Relaxed surfaces of In4SnSe8 (R3m)

Miller indices refer to the conventional cell with roughly a = 7.9 Å, c = 19.4 Å. A slab's termination, or an adsorbate's site, needn't be the most stable one. Unless it was free, the lattice is the bulk crystal's, which may come from another functional.

A (01-12) slab (8 In, 16 Se and 2 Sn atoms), relaxed in r2SCAN with the first 12 atoms held:
26
Lattice="7.9515 0 0 0 7.9611 0 0 0 23.0279" pbc="T T F"
Sn 2.084 3.981 10.026
In 5.74 3.981 10.007
Se 3.861 2.021 10.153
Se 7.902 2.136 10.232
Se 7.902 5.825 10.232
Se 3.861 5.94 10.153
Se 1.797 3.981 12.839
Se 6.125 3.981 12.796
Se 1.908 0 12.966
Se 5.884 0 13.009
In 7.906 1.817 13.065
In 7.906 6.144 13.065
Se 2.124 0 6.91
Se 5.782 0 7.063
Se 5.72 3.981 7.248
Se 1.946 3.981 7.38
In 3.907 2.003 7.537
In 3.907 5.958 7.537
In 0.014 0 8.538
In 4.003 3.981 14.409
In 1.911 0 15.548
Sn 5.948 0 15.543
Se 7.853 1.859 15.868
Se 7.853 6.103 15.868
Se 3.959 1.836 16.089
Se 3.959 6.125 16.089

A (11-20) slab (12 In, 24 Se and 3 Sn atoms), relaxed in r2SCAN:
39
Lattice="7.9515 0 0 -0.0192 11.2518 0 0 0 26.5731" pbc="T T F"
Se 0.221 1.614 7.151
Se 0.369 6.728 7.362
In 0.166 4.057 7.944
Se 5.777 9.729 9.056
In 0.01 0.008 9.198
Se 2.194 9.686 9.151
Se 5.93 4.558 9.337
In 6.403 7.187 9.351
Se 2.172 4.426 9.618
Sn 1.809 7.072 9.621
Se 4.061 7.236 11.157
Se 4.075 1.472 11.323
In 7.875 4.409 11.263
Se 7.944 1.572 11.427
In 3.972 10.025 11.366
Se 0.037 7.153 11.486
In 2.163 1.312 13.287
Sn 5.863 1.26 13.287
Se 1.79 4.125 13.287
Se 6.02 4.144 13.287
In 3.864 5.688 13.287
Se 2.059 9.927 13.287
Se 5.961 9.91 13.287
Se 7.944 1.572 15.146
Se 0.037 7.153 15.087
In 3.972 10.025 15.207
Se 4.075 1.472 15.25
In 7.875 4.409 15.31
Se 4.061 7.236 15.417
Se 2.172 4.426 16.955
Sn 1.809 7.072 16.953
Se 5.93 4.558 17.236
In 6.403 7.187 17.222
In 0.01 0.008 17.375
Se 2.194 9.686 17.422
Se 5.777 9.729 17.517
In 0.166 4.057 18.63
Se 0.369 6.728 19.211
Se 0.221 1.614 19.422

A (12-32) slab (20 In, 40 Se and 5 Sn atoms), relaxed in r2SCAN with the first 27 atoms held:
65
Lattice="11.2519 0 0 -5.6056 12.5739 0 0 0 28.4611" pbc="T T F"
In 0.015 10.06 11.692
Se 1.56 1.776 12.204
Sn 6.99 8.248 12.297
Se 7.107 1.771 12.392
Se -1.449 7.971 12.389
Se 4.347 8.077 12.354
In 4.393 1.876 12.507
In 4.406 10.569 13.437
Se -1.498 4.534 13.536
Se 4.298 4.305 13.612
Se -4.131 10.554 13.593
In 6.964 4.173 13.656
Se 1.573 10.671 13.739
In 0.002 2.518 14.209
Se 7.193 6.808 14.722
Sn 6.977 0.705 14.814
Se 9.789 0.429 14.906
Se 4.334 0.534 14.871
Se 1.488 6.802 14.909
In -1.226 6.908 15.024
In 4.393 3.027 15.955
Se 7.107 3.011 16.11
Se -1.322 9.337 16.129
Se 4.134 9.565 16.053
In 1.345 9.204 16.174
Se 1.56 3.129 16.257
In 5.635 7.549 16.726
Se 7.254 4.247 7.211
Se 1.14 4.47 7.448
In -1.535 4.627 7.896
Se 4.083 7.184 8.269
Se -1.223 7.104 8.705
In 1.455 6.941 8.933
In 5.622 5.124 9.052
Se 1.588 9.561 9.62
Se 4.072 2.991 9.72
Se 7.089 9.259 9.842
Se -1.113 3.082 10.039
Sn 1.509 3.579 9.959
In 4.312 9.274 10.025
Se 4.525 11.806 10.949
Se -1.449 12.113 10.869
In -1.247 5.654 11
Se 7.176 5.665 11.221
In -4.063 11.611 11.2
Se 1.496 5.752 11.323
Sn 1.522 5.797 17.228
Se -4.093 11.662 17.188
Se 1.581 11.835 17.247
In 4.417 11.911 17.423
Se 4.162 5.427 17.577
Se -1.115 5.586 17.552
In -1.262 8.164 18.442
Se 10.21 1.765 18.628
In 1.587 1.283 18.668
Se 1.459 8.025 18.685
Se 4.113 1.969 18.793
Se 7.22 7.89 18.882
In 0.028 12.44 19.388
Sn -4.199 10.488 19.493
Se 4.39 10.232 19.625
Se -1.548 10.299 20.13
In 9.713 0.082 20.624
Se 1.134 0.006 21.175
Se 7.259 0.329 21.381

A (01-15) slab (16 In, 32 Se and 4 Sn atoms), relaxed in r2SCAN with the first 20 atoms held:
52
Lattice="7.9611 0 0 3.9805 13.1961 0 0 0 28.623" pbc="T T F"
In 2.163 6.568 11.55
In 5.798 6.568 11.55
Se 7.961 8.293 12.066
Se 2.136 1.775 12.379
Se 5.825 1.775 12.379
Se 3.981 8.42 12.362
In 3.981 3.827 13.098
Se 7.961 12.19 13.95
Se 2.021 5.464 14.031
Se 5.94 5.464 14.031
Se 3.981 12.035 14.018
In 7.961 9.573 14.332
Sn 3.981 7.126 14.673
In 1.817 0.564 14.94
In 6.144 0.564 14.94
Se 3.981 2.29 15.456
Se 7.961 2.416 15.752
Se 5.825 8.968 15.769
Se 10.097 8.968 15.769
In 3.981 11.02 16.488
Se 3.981 11.186 7.131
Se 7.961 11.181 7.276
In 5.954 12.607 8.419
In 9.968 12.607 8.419
Se 7.961 1.296 8.555
In 3.981 9.13 8.662
Se 3.981 1.234 9.017
Se 6.106 7.817 8.97
Se 9.816 7.817 8.97
In 7.961 9.725 9.611
Se 3.981 4.836 10.615
Se 7.961 5.017 10.561
Se 6.03 11.417 10.765
Se 9.892 11.417 10.765
In 7.961 2.468 10.905
Sn 7.961 13.157 11.343
Se 7.961 6.25 17.303
Se 3.981 6.048 17.371
Se 5.899 12.679 17.482
Se 10.023 12.679 17.482
In 3.981 3.442 17.809
Sn 7.961 1.244 17.994
In 5.981 7.813 18.357
In 9.941 7.813 18.357
Se 3.981 9.482 18.898
Se 1.827 2.802 19.329
Se 6.134 2.802 19.329
Se 7.961 9.523 19.325
In 7.961 4.823 19.455
Se 1.937 6.339 20.752
Se 6.024 6.339 20.752
Sn 7.961 7.94 21.375
